Relaxed structures: I-42m Cu2ZnSiTe4(001) on P63/mmc MoTe2(0001)

3 cells of Cu2ZnSiTe4(001) on 10 of MoTe2(0001), with [010] along [1-100]; the film is strained by +3.2% and −0.7% in the plane and −1.5% along its normal. The learned potential PET-MAD placed the film on the substrate, for up to three pairs of terminations. DFT then relaxed up to 6 Å on each side of the interface, with the rest of the substrate held and the rest of the film rigid, and the same atoms of each slab alone.

The interface (24 Cu, 40 Mo, 12 Si, 128 Te and 12 Zn atoms), relaxed in r2SCAN+rVV10:
216
Lattice="0 6.1415 0 -17.7291 0 0 0 0 64" pbc="T T F"
Te -15.961 1.024 7.554
Te -12.415 1.024 7.554
Te -8.87 1.024 7.554
Te -5.324 1.024 7.554
Te -1.778 1.024 7.554
Te -14.188 4.094 7.554
Te -10.642 4.094 7.554
Te -7.097 4.094 7.554
Te -3.551 4.094 7.554
Te -0.005 4.094 7.554
Mo -14.19 2.048 9.344
Mo -10.644 2.048 9.344
Mo -7.099 2.048 9.344
Mo -3.553 2.048 9.344
Mo -0.007 2.048 9.344
Mo -15.963 5.119 9.344
Mo -12.417 5.119 9.344
Mo -8.871 5.119 9.344
Mo -5.326 5.119 9.344
Mo -1.78 5.119 9.344
Te -15.962 1.024 11.137
Te -12.416 1.024 11.137
Te -8.87 1.024 11.137
Te -5.325 1.024 11.137
Te -1.779 1.024 11.137
Te -14.189 4.094 11.137
Te -10.643 4.094 11.137
Te -7.098 4.094 11.137
Te -3.552 4.094 11.137
Te -0.006 4.094 11.137
Te -14.183 2.047 14.615
Te -10.637 2.047 14.615
Te -7.092 2.047 14.615
Te -3.546 2.047 14.615
Te 0 2.047 14.615
Te -15.956 5.118 14.615
Te -12.41 5.118 14.615
Te -8.865 5.118 14.615
Te -5.319 5.118 14.615
Te -1.773 5.118 14.615
Mo -15.956 1.024 16.41
Mo -12.41 1.024 16.41
Mo -8.865 1.024 16.41
Mo -5.319 1.024 16.41
Mo -1.773 1.024 16.41
Mo -14.183 4.094 16.41
Mo -10.637 4.094 16.41
Mo -7.092 4.094 16.41
Mo -3.546 4.094 16.41
Mo 0 4.094 16.41
Te -14.183 2.047 18.206
Te -10.637 2.047 18.206
Te -7.092 2.047 18.206
Te -3.546 2.047 18.206
Te 0 2.047 18.206
Te -15.956 5.118 18.206
Te -12.41 5.118 18.206
Te -8.865 5.118 18.206
Te -5.319 5.118 18.206
Te -1.773 5.118 18.206
Te -15.956 1.024 21.735
Te -12.41 1.024 21.735
Te -8.865 1.024 21.735
Te -5.319 1.024 21.735
Te -1.773 1.024 21.735
Te -14.183 4.094 21.735
Te -10.637 4.094 21.735
Te -7.092 4.094 21.735
Te -3.546 4.094 21.735
Te 0 4.094 21.735
Mo -14.183 2.047 23.53
Mo -10.637 2.047 23.53
Mo -7.092 2.047 23.53
Mo -3.546 2.047 23.53
Mo 0 2.047 23.53
Mo -15.956 5.118 23.53
Mo -12.41 5.118 23.53
Mo -8.865 5.118 23.53
Mo -5.319 5.118 23.53
Mo -1.773 5.118 23.53
Te -15.956 1.024 25.326
Te -12.41 1.024 25.326
Te -8.865 1.024 25.326
Te -5.319 1.024 25.326
Te -1.773 1.024 25.326
Te -14.183 4.094 25.326
Te -10.637 4.094 25.326
Te -7.092 4.094 25.326
Te -3.546 4.094 25.326
Te 0 4.094 25.326
Te -17.713 2.042 28.828
Te -14.192 2.017 28.808
Te -10.638 2.033 28.777
Te -7.074 2.027 28.787
Te -3.534 2.046 28.803
Te -15.956 5.085 28.842
Te -12.417 5.096 28.785
Te -8.85 5.1 28.791
Te -5.306 5.101 28.796
Te -1.754 5.11 28.833
Mo -15.95 0.994 30.624
Mo -12.402 0.999 30.579
Mo -8.862 1.019 30.572
Mo -5.307 1.001 30.591
Mo -1.767 1.033 30.605
Mo -17.726 4.071 30.645
Mo -14.156 4.057 30.607
Mo -10.641 4.082 30.567
Mo -7.076 4.066 30.587
Mo -3.55 4.093 30.603
Te -8.86 5.105 32.347
Te -17.723 2.017 32.418
Te -14.162 2.003 32.393
Te -7.086 2.009 32.373
Te -10.634 2.051 32.357
Te -3.548 2.053 32.384
Te -15.905 5.064 32.42
Te -12.385 5.107 32.389
Te -5.33 5.096 32.4
Te -1.804 5.148 32.41
Cu -8.871 5.119 34.947
Cu -14.992 5.053 34.971
Cu -2.784 5.205 34.977
Te -4.478 0.669 35.806
Te -1.423 3.34 35.842
Te -13.297 3.443 35.798
Te -10.41 0.696 35.858
Te -16.351 0.768 35.853
Te -7.333 3.407 35.87
Zn -11.849 5.116 37.326
Zn -5.911 5.132 37.338
Zn -0.017 5.119 37.318
Si -2.981 2.033 37.381
Si -14.78 2.068 37.381
Si -8.877 2.052 37.395
Te -13.358 0.568 38.883
Te -7.441 0.561 38.892
Te -1.538 0.55 38.886
Te -16.223 3.55 38.886
Te -10.322 3.542 38.884
Te -4.399 3.534 38.885
Cu -11.833 2.053 40.291
Cu -5.923 2.053 40.291
Cu -0.014 2.053 40.291
Cu -14.792 5.12 40.268
Cu -8.882 5.12 40.268
Cu -2.973 5.12 40.268
Te -16.315 0.458 41.678
Te -10.405 0.458 41.678
Te -4.495 0.458 41.678
Te -13.266 3.643 41.678
Te -7.356 3.643 41.678
Te -1.447 3.643 41.678
Zn -14.793 2.052 43.193
Zn -8.883 2.052 43.193
Zn -2.973 2.052 43.193
Si -11.835 5.12 43.2
Si -5.925 5.12 43.2
Si -0.015 5.12 43.2
Te -13.272 0.463 44.712
Te -7.362 0.463 44.712
Te -1.452 0.463 44.712
Te -16.309 3.639 44.721
Te -10.4 3.639 44.721
Te -4.49 3.639 44.721
Cu -11.837 2.049 46.104
Cu -5.927 2.049 46.104
Cu -0.018 2.049 46.104
Cu -14.788 5.123 46.127
Cu -8.878 5.123 46.127
Cu -2.968 5.123 46.127
Te -16.221 0.573 47.514
Te -10.311 0.573 47.514
Te -4.402 0.573 47.514
Te -13.36 3.528 47.514
Te -7.45 3.528 47.514
Te -1.54 3.528 47.514
Si -14.789 2.049 49.037
Si -8.88 2.049 49.037
Si -2.97 2.049 49.037
Zn -11.838 5.123 49.029
Zn -5.928 5.123 49.029
Zn -0.019 5.123 49.029
Te -16.226 3.534 50.549
Te -10.317 3.534 50.549
Te -4.407 3.534 50.549
Te -13.354 0.569 50.557
Te -7.445 0.569 50.557
Te -1.535 0.569 50.557
Cu -14.792 5.12 51.941
Cu -8.882 5.12 51.941
Cu -2.973 5.12 51.941
Cu -11.833 2.053 51.964
Cu -5.923 2.053 51.964
Cu -0.014 2.053 51.964
Te -16.318 0.479 53.354
Te -10.408 0.479 53.354
Te -4.499 0.479 53.354
Te -13.266 3.623 53.353
Te -7.357 3.623 53.353
Te -1.447 3.623 53.353
Zn -14.798 2.051 54.94
Zn -8.888 2.051 54.94
Zn -2.978 2.051 54.94
Si -11.839 5.122 54.861
Si -5.929 5.122 54.861
Si -0.019 5.122 54.861
Te -13.41 0.252 56.424
Te -7.5 0.252 56.424
Te -1.591 0.252 56.424
Te -16.163 3.865 56.424
Te -10.253 3.865 56.424
Te -4.344 3.865 56.424
Cu -11.844 2.068 56.465
Cu -5.934 2.068 56.465
Cu -0.025 2.068 56.465

The strained slab of I-42m Cu2ZnSiTe4(001) alone (24 Cu, 12 Si, 48 Te and 12 Zn atoms), relaxed in r2SCAN+rVV10:
96
Lattice="0 6.1415 0 -17.7291 0 0 0 0 34.56" pbc="T T F"
Te -16.204 0.702 6.924
Cu -8.939 5.136 6.863
Cu -2.934 5.115 6.857
Te -10.492 0.819 6.974
Te -4.531 0.762 6.969
Te -1.369 3.301 6.962
Te -7.33 3.356 6.968
Te -13.352 3.489 6.961
Cu -15.38 4.678 7.887
Zn -0.077 5.189 8.42
Si -14.741 2.042 8.513
Si -8.886 2.053 8.543
Si -2.964 2.052 8.536
Zn -11.831 5.12 8.481
Zn -5.931 5.122 8.481
Te -13.335 0.54 10.076
Te -7.456 0.552 10.061
Te -1.538 0.551 10.061
Te -16.19 3.502 10.082
Te -10.31 3.543 10.062
Te -4.395 3.54 10.058
Cu -14.792 5.112 11.447
Cu -8.882 5.112 11.447
Cu -2.972 5.112 11.447
Cu -11.833 2.045 11.47
Cu -5.923 2.045 11.47
Cu -0.013 2.045 11.47
Te -16.314 0.45 12.858
Te -10.405 0.45 12.858
Te -4.495 0.45 12.858
Te -13.266 3.636 12.857
Te -7.356 3.636 12.857
Te -1.446 3.636 12.857
Zn -14.792 2.045 14.372
Zn -8.883 2.045 14.372
Zn -2.973 2.045 14.372
Si -11.834 5.112 14.38
Si -5.924 5.112 14.38
Si -0.015 5.112 14.38
Te -13.271 0.456 15.892
Te -7.361 0.456 15.892
Te -1.452 0.456 15.892
Te -16.309 3.632 15.9
Te -10.399 3.632 15.9
Te -4.49 3.632 15.9
Cu -11.837 2.041 17.284
Cu -5.927 2.041 17.284
Cu -0.017 2.041 17.284
Cu -14.787 5.116 17.307
Cu -8.878 5.116 17.307
Cu -2.968 5.116 17.307
Te -16.221 0.565 18.694
Te -10.311 0.565 18.694
Te -4.401 0.565 18.694
Te -13.36 3.521 18.694
Te -7.45 3.521 18.694
Te -1.54 3.521 18.694
Si -14.789 2.041 20.216
Si -8.879 2.041 20.216
Si -2.97 2.041 20.216
Zn -11.838 5.115 20.209
Zn -5.928 5.115 20.209
Zn -0.018 5.115 20.209
Te -13.354 0.561 21.737
Te -7.444 0.561 21.737
Te -1.535 0.561 21.737
Te -16.226 3.526 21.728
Te -10.316 3.526 21.728
Te -4.407 3.526 21.728
Cu -11.833 2.045 23.143
Cu -5.923 2.045 23.143
Cu -0.013 2.045 23.143
Cu -14.792 5.112 23.12
Cu -8.882 5.112 23.12
Cu -2.972 5.112 23.12
Te -16.317 0.471 24.534
Te -10.408 0.471 24.534
Te -4.498 0.471 24.534
Te -13.266 3.616 24.532
Te -7.356 3.616 24.532
Te -1.446 3.616 24.532
Si -11.838 5.114 26.04
Si -5.929 5.114 26.04
Si -0.019 5.114 26.04
Zn -14.797 2.044 26.12
Zn -8.887 2.044 26.12
Zn -2.978 2.044 26.12
Te -13.41 0.244 27.604
Te -7.5 0.244 27.604
Te -1.59 0.244 27.604
Cu -11.844 2.061 27.644
Cu -5.934 2.061 27.644
Cu -0.024 2.061 27.644
Te -16.163 3.858 27.604
Te -10.253 3.858 27.604
Te -4.343 3.858 27.604
